Relaxed structures: amorphous SiO2/HfO2 with an oxide layer of 75% Y and 25% Zr

Each slab has the added oxide between SiO2 below and HfO2 above. Learned potentials melted, quenched and relaxed it. DFT then relaxed only its middle, for up to 12 steps.

A slab (Hf24O109Si24Y6Zr2), relaxed in r2SCAN:
165
Lattice="10.5 0 0 0 10.5 0 0 0 29" pbc="T T F"
O 0.076 7.246 5.087
O 2.615 6.814 5.262
O 7.717 6.801 5.616
O 3.907 4.44 5.667
O 1.752 9.341 5.728
O 5.443 2.107 5.753
O 6.523 4.466 5.804
Si 1.427 7.761 5.838
O 3.986 0.092 5.913
O 5.176 6.732 5.905
Si 9.23 7.217 6.016
Si 3.738 6.014 6.095
O 6.92 10.473 6.099
Si 5.208 3.607 6.23
O 9.103 8.836 6.201
Si 5.449 0.635 6.433
Si 6.545 5.991 6.372
Si 2.524 10.424 6.66
O 1.488 1.186 6.886
Si 8.323 10.082 6.869
O 9.348 0.839 7.071
O 10.342 3.313 7.1
O 9.539 5.99 7.06
O 1.266 7.563 7.455
Si 0.108 1.765 7.58
O 3.376 6.123 7.68
O 5.057 3.62 7.846
Si 10.142 4.735 7.88
O 6.45 5.825 8.022
O 5.37 0.556 8.052
O 2.964 9.984 8.179
O 7.96 9.428 8.296
O 1.083 5.178 8.491
Si 2.001 6.512 8.451
Si 5.653 4.68 8.91
Si 4.172 0.146 9.058
O 0.248 1.692 9.216
O 9.198 4.481 9.211
O 6.556 3.62 9.741
Si 7.794 8.726 9.695
O 2.487 7.066 9.869
O 3.938 1.397 10.015
O 4.704 5.484 9.969
O 4.783 9.423 9.974
O 7.673 7.266 10.072
O 7.953 9.956 10.673
Si 0.365 1.829 10.844
Si 9.211 4.494 10.827
Si 3.634 6.366 10.814
O 9.942 3.099 11.333
Si 6.636 3.175 11.277
O 1.789 2.226 11.448
O 9.939 5.817 11.396
O 7.006 1.616 11.544
O 10.403 0.461 11.593
Si 4.581 9.188 11.579
O 2.778 5.305 11.701
O 4.287 7.58 11.706
O 7.842 4.219 11.757
Si 7.26 0.081 11.979
Zr 3.58 1.746 11.987
O 5.227 3.342 12.038
O 9.806 8.428 12.186
O 3.511 10.228 12.197
O 5.979 9.663 12.322
Si 10.062 6.884 12.644
Si 9.898 9.944 12.768
Si 2.094 5.527 13.162
O 1.148 6.906 13.153
O 8.369 10.468 13.163
O 1.009 4.503 13.738
O 9.148 6.339 13.851
O 3.795 2.238 13.968
Y 9.534 3.554 13.989
O 3.398 5.713 14.103
O 0.263 9.95 14.122
Y 5.339 3.843 14.231
O 7.423 2.717 14.376
O 0.021 1.926 14.869
Si 0.231 0.448 15.449
O 5.623 5.719 15.424
O 5.728 0.24 15.612
Y 0.455 6.202 15.66
Y 7.711 6.344 15.815
Y 3.807 1.271 15.928
Zr 7.228 1.403 15.905
O 9.244 4.685 15.865
Hf 3.704 6.231 16.071
O 2.173 7.632 16.11
O 5.511 2.829 16.163
O 1.629 0.139 16.296
O 9.374 0.144 16.348
O 2.272 4.85 16.3
O 9.385 7.656 16.286
O 4.228 7.781 17.546
O 7.146 7.844 17.567
Hf 2.319 8.973 17.647
O 7.544 2.512 17.652
Hf 8.966 9.02 17.704
O 3.619 2.589 17.781
O 7.267 5.176 17.786
O 3.959 10.372 17.803
O 7.282 10.413 17.834
O 0.58 2.717 17.857
O 4.15 5.179 17.86
O 0.452 5.588 17.937
Hf 5.706 3.763 18.018
Y 9.256 3.995 18.035
Hf 2.122 3.998 18.177
O 0.423 8.666 18.159
Hf 5.663 9.159 18.23
O 2.34 7.697 19.31
Hf 3.776 1.288 19.409
Hf 7.548 1.275 19.389
O 5.667 2.374 19.424
Hf 4.013 6.526 19.413
Hf 7.379 6.496 19.374
Hf 0.369 6.891 19.419
O 8.99 7.757 19.389
Hf 0.44 1.417 19.457
O 2.085 10.481 19.647
O 9.25 10.462 19.635
O 9.178 2.463 19.689
O 5.68 7.729 19.692
O 2.164 2.518 19.827
O 5.695 5.12 19.844
O 2.284 5.207 19.822
O 9.121 5.3 19.851
O 5.631 10.401 19.855
O 0.427 1.091 21.497
O 3.917 1.09 21.496
O 7.423 1.086 21.494
O 0.43 6.338 21.478
O 3.913 6.338 21.479
O 7.423 6.332 21.476
O 0.425 3.808 21.689
O 3.925 3.809 21.69
O 7.425 3.804 21.68
O 0.428 9.062 21.68
O 3.923 9.063 21.68
O 7.425 9.059 21.673
Hf 2.174 4.926 21.968
Hf 5.675 4.92 21.963
Hf 9.175 4.92 21.963
Hf 2.175 10.182 21.977
Hf 5.675 10.176 21.972
Hf 9.176 10.176 21.973
Hf 0.425 2.339 23.084
Hf 3.925 2.34 23.083
Hf 7.425 2.337 23.08
Hf 0.427 7.586 23.064
Hf 3.923 7.587 23.065
Hf 7.425 7.585 23.059
O 5.675 1.041 23.45
O 2.173 6.293 23.443
O 5.673 6.292 23.43
O 9.176 6.289 23.431
O 2.174 1.044 23.459
O 9.175 1.039 23.452
O 2.175 3.488 23.503
O 5.678 3.486 23.502
O 9.171 3.484 23.501
O 2.175 8.736 23.496
O 5.677 8.732 23.491
O 9.174 8.729 23.489

A slab (Hf24O109Si24Y6Zr2), relaxed in r2SCAN:
165
Lattice="10.5 0 0 0 10.5 0 0 0 29" pbc="T T F"
O 3.287 2.171 5.133
O 3.533 9.895 5.077
O 1.272 0.677 5.166
O 3.229 7.18 5.426
O 9.991 2.781 5.52
O 2.45 4.68 5.643
Si 2.821 0.724 5.68
O 5.011 3.895 5.82
O 9.232 0.253 5.869
Si 0.002 1.269 5.927
O 7.404 2.807 5.976
Si 3.462 3.5 6.039
Si 3.416 8.642 6.107
Si 2.376 6.126 6.338
Si 8.826 3.444 6.447
O 8.62 5.064 6.546
O 0.836 6.633 6.5
Si 6.089 3.212 6.824
O 1.993 8.897 6.903
O 4.726 8.61 7.04
O 7.237 9.408 6.994
O 6.768 6.92 7.24
Si 8.752 9.887 7.168
O 3.221 0.674 7.286
O 9.786 8.64 7.341
Si 0.744 7.982 7.43
O 0.48 1.343 7.486
O 5.498 1.942 7.646
O 3.233 3.182 7.639
Si 7.53 5.58 7.662
Si 6.188 8.374 7.658
O 6.457 4.384 7.875
O 3.021 6.167 7.852
O 9.069 2.975 7.989
Si 3.953 1.817 8.188
O 8.807 0.345 8.488
Si 9.789 1.639 8.546
O 1.103 7.575 8.965
O 8.103 5.704 9.188
Si 2.495 6.801 9.297
O 6.028 8.564 9.259
O 3.942 1.626 9.761
O 0.047 1.795 9.92
O 3.568 7.86 9.923
O 10.22 4.683 10.132
O 7.963 3.173 10.304
Si 8.605 4.668 10.323
O 2.149 5.677 10.44
Si 4.931 8.586 10.457
O 7.95 0.341 11.126
O 4.877 10.113 11.099
Si 4.634 1.279 11.208
Si 0.955 4.848 11.152
Si 7.752 1.893 11.32
O 6.088 2.001 11.44
Si 0.373 1.995 11.46
O 1.386 3.325 11.572
O 5.496 7.777 11.742
O 8.325 5.197 11.854
O 1.183 0.717 12.031
O 9.369 2.238 12.154
O 3.702 1.738 12.394
O 0.347 5.459 12.565
Y 7.104 9.671 12.722
O 8.9 8.586 12.752
Si 9.321 5.17 13.136
O 3.271 5.534 13.319
Zr 4.801 6.798 13.443
Si 1.213 0.666 13.678
O 7.466 1.428 13.721
Y 3.06 3.309 13.738
O 10.176 0.162 14.019
O 1.004 2.284 14.068
O 8.968 6.436 14.112
Si 9.57 8.029 14.07
O 9.198 3.99 14.19
O 6.257 8.147 14.296
Hf 9.35 2.02 14.461
O 5.991 5.623 14.465
O 0.618 7.947 14.485
O 5.093 2.74 14.593
O 2.173 10.474 14.726
O 5.604 0.124 14.803
Si 6.243 1.622 14.852
O 3.765 7.745 14.979
Y 2.043 6.396 15.267
Hf 7.361 6.833 15.492
O 8.81 8.462 15.471
O 3 4.456 15.793
Zr 5.011 9.071 15.914
Y 0.264 9.81 16.078
O 6.999 2.056 16.21
Y 5.3 4.253 16.214
O 9.572 1.268 16.251
O 7.256 5.204 16.648
O 6.511 8.042 16.873
O 1.404 6.244 17.36
O 4.364 6.01 17.64
O 4.428 9.981 17.598
O 1.495 10.191 17.74
Hf 8.359 1.38 17.922
O 1.636 3.015 17.906
O 4.3 3.162 17.863
O 9.447 9.883 17.934
O 9.449 3.225 17.965
Hf 2.641 4.758 18.014
O 9.009 6.646 18.047
Y 2.883 1.256 18.123
Hf 8.13 4.681 18.419
Hf 8.057 8.476 18.407
O 7.025 10.393 18.548
O 7.077 2.792 18.736
Hf 0.195 6.591 19.41
Hf 0.318 3.005 19.495
O 6.446 5.082 19.461
Hf 5.042 6.584 19.451
O 6.471 8.073 19.544
Hf 5.3 9.85 19.478
Hf 0.377 10.011 19.487
Hf 5.351 3.23 19.555
O 1.313 4.884 19.613
O 1.224 8.211 19.582
O 1.455 1.271 19.824
O 4.437 1.274 19.845
O 9.358 1.319 19.794
O 3.932 4.803 19.935
O 4.021 8.315 19.945
O 9.322 4.837 20.024
O 9.232 8.352 20.018
O 5.213 3.056 21.609
O 10.465 3.05 21.625
O 5.214 6.557 21.605
O 10.465 6.553 21.626
O 10.463 10.049 21.623
O 5.212 10.059 21.609
O 2.688 3.056 21.807
O 7.939 3.059 21.814
O 2.685 6.555 21.803
O 7.941 6.56 21.814
O 2.685 10.053 21.804
O 7.937 10.062 21.816
Hf 3.804 1.305 22.09
Hf 9.056 1.308 22.11
Hf 3.804 4.808 22.09
Hf 9.056 4.808 22.11
Hf 3.803 8.305 22.087
Hf 9.055 8.311 22.108
Hf 1.225 3.052 23.204
Hf 6.465 3.059 23.197
Hf 1.223 6.553 23.204
Hf 6.465 6.56 23.194
Hf 1.223 10.051 23.203
Hf 6.464 10.061 23.197
O 2.375 1.302 23.622
O 5.174 1.312 23.566
O 7.616 1.312 23.632
O 10.433 1.302 23.578
O 2.371 4.807 23.622
O 5.173 4.813 23.564
O 7.613 4.81 23.627
O 10.428 4.801 23.583
O 2.372 8.3 23.622
O 5.173 8.31 23.561
O 7.613 8.312 23.628
O 10.428 8.309 23.582

A slab (Hf24O109Si24Y6Zr2), relaxed in r2SCAN:
165
Lattice="10.5 0 0 0 10.5 0 0 0 29" pbc="T T F"
O 6.418 1.572 5.277
O 6.151 4.342 5.302
O 4.098 6.416 5.278
O 1.29 6.825 5.322
O 8.534 3.008 5.449
O 9.166 7.465 5.422
O 7.341 9.453 5.583
O 0.769 2.7 5.848
Si 6.956 3.012 5.846
O 4.811 10.078 5.842
O 10.021 4.987 5.911
Si 5.498 5.743 5.91
O 6.619 6.899 5.854
Si 6.309 0.128 6.036
Si 2.75 7.057 6.017
Si 10.364 6.546 6.052
Si 7.791 7.989 6.136
O 2.774 8.665 6.247
O 2.642 0.963 6.306
Si 9.867 3.431 6.257
Si 3.431 10.082 6.67
Si 2.055 2.389 6.805
O 3.116 3.634 6.825
O 5.06 5.32 7.416
O 2.64 6.227 7.41
O 6.863 2.955 7.479
O 6.517 0.387 7.621
O 10.346 6.828 7.663
O 8.091 8.083 7.744
O 9.66 3.035 7.832
Si 3.524 4.917 7.769
O 3.594 10.123 8.277
O 1.585 2.335 8.363
Si 6.589 1.735 8.506
Si 9.029 7.041 8.583
O 8.13 5.674 8.757
Si 0.224 2.884 9.084
O 5.144 2.104 9.181
O 3.383 4.658 9.339
O 0.393 4.39 9.69
O 5.898 4.695 9.716
O 7.503 1.254 9.75
O 9.53 7.859 9.897
Si 3.857 10.007 9.874
Si 7.26 5.482 10.14
O 5.493 9.888 10.132
O 10.41 1.934 10.378
Si 4.51 4.751 10.481
O 3.368 0.914 10.593
Si 4.541 1.98 10.672
O 6.978 6.935 10.718
Si 6.684 0.281 10.773
O 3.087 8.922 10.768
Si 0.594 4.903 11.217
O 4.288 3.385 11.379
O 7.692 4.567 11.442
O 2.069 5.523 11.365
Si 9.962 7.682 11.438
O 10.107 6.093 11.635
O 5.784 1.409 11.652
O 4.523 5.879 11.66
O 7.755 10.159 11.738
O 0.768 8.544 11.796
Si 10.307 2.191 12.02
Si 2.304 8.831 12.229
O 0.397 3.696 12.252
O 8.732 2.183 12.461
Si 3.106 5.88 12.547
O 8.836 8.03 12.567
Zr 6.91 2.976 12.788
Y 6.854 6.432 12.788
O 2.913 7.441 12.924
Si 7.856 9.244 13.064
O 0.449 1.276 13.162
O 6.45 8.52 13.418
O 2.548 9.828 13.448
O 3.112 4.858 13.727
O 6.295 4.607 13.763
O 8.315 9.92 14.438
O 7.086 2.356 14.555
Y 9.305 1.471 14.743
O 7.756 6.414 14.957
Y 3.139 8.238 15.17
Y 2.415 1.244 15.267
O 9.05 3.585 15.421
Hf 7.355 4.552 15.549
O 1.89 6.562 15.503
Zr 2.339 4.657 15.621
Y 6.938 8.273 15.642
O 1.138 3.046 15.719
O 3.844 3.091 15.737
O 4.959 7.072 15.691
O 4.03 10.183 15.825
O 0.417 0.407 16.103
O 6.005 4.685 17.139
O 8.715 1.288 17.405
Y 9.992 3.314 17.389
O 8.548 5.147 17.439
O 8.546 8.416 17.362
O 3.18 1.39 17.542
O 5.823 1.401 17.461
O 3.411 4.995 17.505
O 0.751 5.142 17.465
O 5.895 8.569 17.55
Hf 4.63 3.071 17.598
O 0.602 8.335 17.55
O 3.349 8.307 17.552
Hf 9.949 10.065 17.64
Hf 4.714 6.687 17.694
Hf 4.624 10.245 17.758
Hf 10.007 6.688 17.93
Hf 7.34 1.447 18.979
O 1.002 3.101 19.021
O 6.232 6.604 19.049
O 0.922 10.355 18.998
Hf 7.323 4.83 19.051
Hf 2.066 4.941 19.074
Hf 2.041 8.414 19.061
Hf 7.313 8.506 19.088
Hf 2.095 1.479 19.18
O 6.183 3.177 19.178
O 6.223 10.239 19.308
O 8.704 3.213 19.444
O 0.925 6.674 19.425
O 3.512 3.2 19.458
O 3.473 6.669 19.486
O 8.751 6.747 19.524
O 3.446 10.138 19.501
O 8.758 10.098 19.462
O 2.349 1.432 21.164
O 7.599 1.432 21.167
O 2.349 4.935 21.165
O 7.599 4.933 21.167
O 2.35 8.432 21.164
O 7.599 8.431 21.166
O 4.878 1.432 21.362
O 10.127 1.43 21.367
O 4.878 4.931 21.361
O 10.127 4.929 21.365
O 4.877 8.432 21.361
O 10.128 8.43 21.364
Hf 3.766 3.182 21.647
Hf 3.765 6.681 21.647
Hf 3.767 10.183 21.649
Hf 9.015 3.179 21.652
Hf 9.015 6.679 21.652
Hf 9.016 10.178 21.651
Hf 1.103 1.429 22.752
Hf 6.352 1.43 22.752
Hf 1.103 4.928 22.752
Hf 6.352 4.931 22.752
Hf 1.104 8.428 22.751
Hf 6.351 8.431 22.751
O 2.398 3.181 23.12
O 7.648 3.182 23.125
O 2.399 6.682 23.123
O 7.648 6.682 23.126
O 2.4 10.181 23.121
O 7.648 10.18 23.124
O 5.207 3.183 23.175
O 10.457 3.179 23.18
O 5.207 6.682 23.173
O 10.459 6.679 23.176
O 5.207 10.182 23.174
O 10.458 10.178 23.177

A slab (Hf24O109Si24Y6Zr2), relaxed in r2SCAN:
165
Lattice="10.5 0 0 0 10.5 0 0 0 29" pbc="T T F"
O 2.559 4.74 5.088
O 4.433 6.752 5.101
O 5.259 4.156 5.157
O 10.474 4.151 5.425
Si 4.066 5.213 5.535
O 2.59 8.597 5.534
O 5.955 1.586 5.642
O 5.133 9.379 5.597
O 7.864 3.404 5.835
O 10.284 9.016 5.813
Si 4.122 8.143 5.941
Si 6.244 3.152 6.022
Si 1.242 4.993 6.039
O 0.971 6.608 6.071
O 7.634 10.082 6.099
Si 1.165 8.214 6.242
Si 6.064 0.06 6.256
Si 9.262 3.897 6.5
Si 8.955 9.348 6.738
O 3.843 5.244 7.134
O 9.126 5.378 7.141
O 8.441 7.936 7.312
O 4.256 7.725 7.539
O 5.896 3.523 7.568
O 1.379 4.453 7.591
O 9.848 2.943 7.714
O 5.434 0.229 7.756
O 1.408 8.662 7.775
O 6.817 6.023 7.915
Si 8.358 6.497 7.992
O 9.446 10.3 7.952
Si 3.867 6.323 8.328
Si 6.134 4.733 8.629
Si 0.545 3.571 8.688
Si 6.187 0.093 9.179
Si 8.548 0.16 9.249
O 7.34 1.301 9.201
O 2.62 6.767 9.207
O 4.851 5.505 9.316
Si 1.808 8.178 9.296
O 7.395 9.471 9.398
O 8.782 6.521 9.52
O 1.043 2.316 9.583
O 0.22 4.8 9.735
O 6.749 4.02 9.977
O 0.525 7.603 10.129
O 2.577 9.342 10.145
O 5.045 10.419 10.243
Si 10.164 6.214 10.285
O 9.62 0.514 10.369
Si 0.224 1.628 10.834
Si 3.818 9.864 11.15
O 9.858 2.87 11.466
Si 6.228 3.793 11.491
O 4.848 2.994 11.742
O 9.785 6.049 11.841
O 3.511 0.713 12.014
O 0.99 0.905 11.994
O 4.263 8.642 12.069
O 6.163 5.266 12.207
O 7.367 2.957 12.379
O 9.026 8.62 12.456
Si 4.024 2.016 12.821
Si 8.992 2.846 12.793
Si 9.268 7.136 12.929
Y 0.226 9.833 13.158
O 8.815 1.433 13.626
O 2.897 2.813 13.661
Si 6.642 5.603 13.697
O 8.041 6.41 13.749
O 5.153 1.494 13.907
O 9.389 3.943 13.892
O 0.04 7.354 13.959
Y 3.869 7.93 14.01
O 2.198 9.251 14.015
Hf 6.969 1.847 14.497
O 6.63 4.224 14.634
O 5.539 6.457 14.566
O 2.432 6.287 14.701
O 0.236 0.117 15.229
Si 0.983 6.873 15.19
Y 2.123 3.984 15.286
O 7.445 0.194 15.511
O 0.335 5.51 15.807
Zr 9.135 4.405 15.861
Y 2.228 10.088 15.953
Zr 9.219 0.735 16.229
O 7.983 2.615 16.15
O 0.257 2.854 16.237
O 4.003 8.692 16.219
O 4.119 3.877 16.256
Hf 5.672 5.235 16.282
O 0.959 8.082 16.255
O 7.633 5.687 16.566
O 9.37 9.486 17.624
O 5.497 6.811 17.76
Y 7.64 7.87 17.798
O 2.367 1.533 17.871
O 2.188 4.098 17.974
O 9.353 4.134 18.009
O 5.602 1.611 18.053
O 5.79 4.218 18.055
O 2.252 6.826 18.128
O 9.455 6.85 18.117
Hf 3.826 8.07 18.126
O 2.16 9.412 18.08
O 9.374 1.487 18.179
Hf 3.999 2.993 18.232
Hf 0.554 2.931 18.325
Hf 0.515 8.121 18.327
Y 7.508 2.884 18.398
O 7.284 9.64 19.166
O 4.232 9.604 19.384
Hf 9.118 0.07 19.563
Hf 2.248 0.332 19.564
Hf 5.733 0.386 19.618
Hf 2.245 5.465 19.616
Hf 9.269 5.497 19.615
Hf 5.786 5.596 19.633
O 4.011 4.354 19.754
O 0.385 9.606 19.786
O 0.504 4.361 19.854
O 7.526 4.44 19.922
O 7.44 6.942 19.893
O 3.929 1.637 20.043
O 0.688 1.664 19.998
O 4.067 6.9 20.024
O 7.531 1.508 20.108
O 0.564 6.899 20.072
O 2.269 0.489 21.707
O 5.768 0.49 21.707
O 9.271 0.49 21.708
O 2.268 5.74 21.706
O 5.769 5.741 21.706
O 9.27 5.74 21.705
O 2.269 3.015 21.899
O 5.769 3.016 21.902
O 9.267 3.016 21.899
O 2.268 8.267 21.898
O 5.769 8.267 21.901
O 9.268 8.266 21.899
Hf 0.517 1.9 22.189
Hf 4.018 1.9 22.19
Hf 7.518 1.901 22.191
Hf 0.518 7.151 22.188
Hf 4.018 7.152 22.188
Hf 7.518 7.152 22.189
Hf 2.269 4.486 23.289
Hf 5.769 4.487 23.289
Hf 9.268 4.487 23.289
Hf 2.269 9.736 23.29
Hf 5.769 9.737 23.291
Hf 9.27 9.736 23.291
O 0.519 0.531 23.665
O 4.019 0.53 23.665
O 7.518 0.529 23.664
O 0.518 3.339 23.712
O 4.019 3.34 23.715
O 7.518 3.339 23.717
O 0.517 5.781 23.662
O 4.018 5.781 23.662
O 7.52 5.78 23.662
O 0.519 8.588 23.714
O 4.018 8.589 23.714
O 7.519 8.588 23.716

A slab (Hf24O109Si24Y6Zr2), relaxed in r2SCAN:
165
Lattice="10.5 0 0 0 10.5 0 0 0 29" pbc="T T F"
O 8.712 0.802 5.147
O 3.571 0.845 5.314
O 0.924 1.578 5.261
O 3.072 6.178 5.302
O 9.361 3.34 5.389
O 2.744 3.464 5.402
O 6.132 10.405 5.545
O 8.337 8.736 5.588
Si 9.87 1.815 5.726
O 0.664 5.128 5.71
Si 2.43 1.911 5.83
O 8.807 6.131 5.798
O 4.128 8.732 5.772
Si 7.721 10.218 5.89
Si 2.249 4.91 5.951
Si 9.651 4.77 6.132
Si 4.583 10.281 6.072
Si 3.612 7.319 6.359
Si 8.448 7.494 6.628
O 4.711 6.505 7.237
O 9.931 1.533 7.33
O 7.008 7.413 7.322
O 2.352 7.602 7.368
O 2.51 1.845 7.458
O 7.852 10.403 7.503
O 2.392 4.998 7.576
O 4.439 0.126 7.674
O 9.295 4.494 7.705
O 9.434 7.773 7.906
O 7.606 2.42 7.999
O 6.715 4.896 8.087
Si 6.062 6.389 8.097
Si 8.604 1.15 8.184
Si 2.115 6.365 8.407
Si 3.667 1.329 8.476
Si 7.96 3.932 8.457
O 4.771 2.489 8.852
O 0.643 6.414 8.989
O 5.817 7.117 9.526
Si 9.934 7.554 9.485
O 3.171 6.347 9.636
O 8.913 0.831 9.743
O 3.015 0.638 9.781
Si 4.422 3.429 10.145
O 8.226 3.993 10.086
O 8.674 8.7 10.104
O 2.79 3.539 10.239
O 5.233 4.794 10.235
Si 4.408 7.078 10.287
O 0.642 8.455 10.3
O 3.921 8.625 10.408
O 9.258 6.37 10.504
Si 8.704 10.114 10.824
Si 9.331 4.849 10.942
Si 3.362 10.024 10.874
O 0.241 4.076 11.027
Si 1.794 3.904 11.477
O 4.995 2.814 11.572
O 7.34 0.075 11.702
O 4.608 0.16 11.749
Si 0.706 9.094 11.773
O 4.739 6.62 11.853
O 2.114 9.962 11.897
O 9.921 10.087 11.951
O 2.294 5.363 12.07
Y 6.11 4.676 12.181
O 8.606 4.8 12.477
Si 6.006 10.243 12.515
O 2.023 2.846 12.66
O 6.06 8.677 12.843
O 0.863 7.965 12.954
Y 3.841 1.931 13.157
Si 5.174 7.394 13.216
Zr 1.8 6.344 13.608
O 5.604 0.439 13.949
O 6.219 6.39 13.884
Si 9.293 4.564 14.009
O 3.792 7.724 14.014
O 0.29 5.152 14.066
O 5.164 3.553 14.161
O 8.938 3.054 14.416
O 8.397 5.401 15.098
O 3.057 5.601 15.218
O 3.479 1.803 15.468
Y 7.125 3.425 15.513
Y 7.728 7.372 15.545
Hf 4.732 0.195 15.826
Zr 3.963 3.908 15.877
Hf 3.69 7.542 16.1
O 9.576 8.425 16.063
O 5.675 8.667 16.111
O 3.054 9.392 16.208
O 6.086 1.653 16.291
O 5.665 5.06 16.262
O 1.874 6.975 17.125
O 2.22 3.847 17.344
Hf 0.38 8.492 17.508
Y 0.799 1.958 17.636
O 7.311 3.513 17.84
O 10.056 3.696 17.778
O 7.215 7.025 17.774
O 10.402 10.485 17.835
O 4.857 0.048 17.912
O 4.733 3.442 17.892
O 9.948 6.738 17.939
O 4.59 6.991 17.888
O 7.389 10.453 17.983
Hf 0.849 5.268 18.086
Hf 6.088 5.242 18.235
Hf 6.194 1.718 18.333
Hf 6.142 8.818 18.27
O 2.3 1.855 19.128
O 2.18 8.605 19.136
Hf 8.917 0.006 19.359
Hf 3.417 3.494 19.385
Hf 8.794 3.509 19.405
Y 3.275 10.452 19.429
O 2.296 5.318 19.5
Hf 8.661 7.001 19.461
Hf 3.351 7.08 19.489
O 7.605 5.248 19.643
O 7.673 1.769 19.694
O 7.554 8.699 19.715
O 10.054 8.694 19.682
O 10.138 1.793 19.769
O 4.837 1.849 19.896
O 4.841 5.227 19.852
O 10.18 5.181 19.891
O 4.816 8.668 19.866
O 3.724 3.485 21.519
O 8.979 3.503 21.518
O 3.73 6.974 21.525
O 8.982 7.003 21.517
O 3.723 10.498 21.528
O 8.976 10.492 21.526
O 1.001 3.497 21.72
O 6.253 3.494 21.706
O 1.009 6.997 21.717
O 6.255 6.991 21.708
O 1.002 10.494 21.733
O 6.248 10.495 21.722
Hf 5.132 1.746 22.008
Hf 10.389 1.746 22.011
Hf 5.133 5.241 22.003
Hf 10.389 5.249 22.004
Hf 5.14 8.74 22.006
Hf 10.389 8.744 22.015
Hf 2.473 3.492 23.107
Hf 7.717 3.499 23.099
Hf 2.472 6.988 23.109
Hf 7.723 6.994 23.099
Hf 2.474 10.492 23.116
Hf 7.72 10.496 23.107
O 1.322 1.747 23.541
O 3.763 1.745 23.485
O 6.57 1.751 23.532
O 9.009 1.753 23.473
O 1.319 5.247 23.537
O 3.762 5.232 23.479
O 6.568 5.245 23.528
O 9.009 5.253 23.469
O 1.324 8.739 23.546
O 3.764 8.736 23.473
O 6.573 8.742 23.53
O 9.012 8.745 23.482

A slab (Hf24O109Si24Y6Zr2), relaxed in r2SCAN:
165
Lattice="10.5 0 0 0 10.5 0 0 0 29" pbc="T T F"
O 4.519 5.859 5.091
O 6.736 7.377 5.23
O 4.384 8.617 5.192
O 4.951 3.143 5.425
O 5.227 0.574 5.627
O 8.844 5.83 5.568
Si 5.155 7.275 5.614
O 8.979 3.137 5.767
O 2.621 10.382 5.88
O 0.638 4.596 6.024
Si 4.517 4.554 6.082
Si 4.161 9.939 6.099
Si 8.043 7.101 6.165
O 9.036 8.365 6.227
O 8.569 0.456 6.273
O 1.422 2.11 6.335
Si 9.541 4.578 6.284
Si 5.426 1.963 6.442
Si 8.461 1.982 6.789
O 3.075 4.313 6.775
Si 1.598 0.597 6.915
Si 1.624 3.633 6.889
O 6.899 2.22 7.008
Si 9.264 9.726 7.063
O 0.322 10.137 7.108
O 5.689 4.797 7.189
O 5.017 7.252 7.24
O 7.51 6.721 7.662
O 4.37 9.854 7.739
O 4.508 1.939 7.796
O 9.303 4.631 7.917
Si 6.006 6.187 7.961
O 9.339 2.092 8.17
O 2.257 0.732 8.394
O 1.1 3.578 8.442
O 8.564 9.489 8.53
Si 3.866 0.668 8.58
Si 10.008 3.449 8.802
O 5.498 6.044 9.473
O 4.396 0.589 10.058
Si 8.736 9.356 10.161
O 9.971 3.669 10.38
O 8.563 7.808 10.645
O 10.216 9.852 10.698
O 7.506 10.15 10.917
Si 5.243 5.858 11.078
O 4.673 4.326 11.371
Si 0.536 3.245 11.53
O 2.067 3.774 11.534
O 2.371 10.246 11.52
Si 3.873 0.395 11.555
O 0.547 1.654 11.552
O 6.793 5.988 11.59
Si 0.764 0.07 11.719
O 4.353 6.93 11.836
Si 7.87 7.103 11.937
O 3.86 1.869 12.196
Si 3.57 3.48 12.21
O 5.011 9.889 12.217
Si 6.703 9.9 12.325
O 10.378 3.953 12.845
O 9.024 6.314 12.787
O 7.14 8.35 12.796
O 0.453 10.214 13.27
O 7.033 0.456 13.449
Si 9.034 4.796 13.425
O 7.629 4.135 13.5
O 3.488 3.886 13.767
Y 4.297 7.905 13.798
O 2.381 6.873 14.442
Y 1.625 4.86 14.473
O 2.605 9.378 14.567
Si 1.433 10.483 14.573
O 1.723 1.544 14.741
O 5.718 6.521 14.704
O 9.825 4.891 14.888
Y 6.207 4.486 15.163
Hf 6.647 0.71 15.43
O 5.469 9.266 15.411
O 9.629 7.527 15.489
O 7.76 2.363 15.613
Y 7.166 7.887 15.694
O 4.712 1.316 15.789
Zr 1.306 7.956 15.756
O 0.604 9.983 15.907
Y 9.843 2.187 16.027
Si 9.598 6.033 16.137
O 8.071 9.961 16.08
Zr 3.135 2.412 16.18
O 1.262 3.534 16.21
O 7.939 5.616 16.21
O 4.311 4.097 16.298
O 0.851 6.017 16.339
O 2.325 8.468 17.523
O 2.603 0.769 17.592
Y 4.568 9.937 17.551
O 6.435 0.669 17.707
O 9.831 0.851 17.81
O 9.611 3.449 17.831
O 6.578 8.509 17.806
O 9.625 5.936 17.855
O 6.319 3.418 17.992
O 2.845 5.814 17.971
O 6.121 5.908 17.957
O 9.825 8.734 18.02
O 2.814 3.281 18.128
Hf 1.131 4.702 18.113
Hf 8.084 9.99 18.174
Hf 0.955 10.053 18.189
Hf 4.522 4.675 18.326
Hf 7.871 4.786 18.308
O 4.537 0.899 19.422
Hf 6.274 1.996 19.408
Hf 2.765 7.32 19.399
Hf 6.175 7.354 19.446
Hf 9.755 2.173 19.48
Hf 9.738 7.357 19.48
O 8.059 0.968 19.649
Hf 2.836 1.908 19.554
O 0.963 6.239 19.555
O 4.438 8.684 19.577
O 1.017 0.948 19.692
O 7.974 6.234 19.708
O 4.471 6.178 19.819
O 0.912 3.534 19.855
O 8.055 3.503 19.933
O 1.116 8.785 19.869
O 8.016 8.761 19.908
O 4.553 3.403 19.956
O 2.766 7.612 21.547
O 9.758 7.609 21.548
O 2.77 2.356 21.572
O 6.262 2.354 21.573
O 9.757 2.354 21.574
O 6.259 7.607 21.551
O 2.768 10.139 21.745
O 6.271 10.137 21.748
O 9.766 10.137 21.746
O 2.766 4.883 21.757
O 6.262 4.88 21.767
O 9.762 4.88 21.762
Hf 1.017 9.022 22.025
Hf 4.518 9.02 22.027
Hf 8.017 9.019 22.029
Hf 1.015 3.768 22.054
Hf 4.513 3.765 22.059
Hf 8.011 3.766 22.06
Hf 2.769 1.098 23.149
Hf 2.765 6.361 23.136
Hf 6.262 6.361 23.143
Hf 9.764 6.36 23.138
Hf 6.269 1.098 23.152
Hf 9.767 1.098 23.151
O 1.016 2.393 23.524
O 4.516 2.392 23.533
O 8.011 2.394 23.535
O 1.013 7.652 23.497
O 4.511 7.652 23.504
O 8.011 7.653 23.506
O 1.016 5.213 23.572
O 4.51 5.21 23.579
O 8.014 5.213 23.578
O 1.018 10.45 23.563
O 4.52 10.448 23.563
O 8.02 10.449 23.568
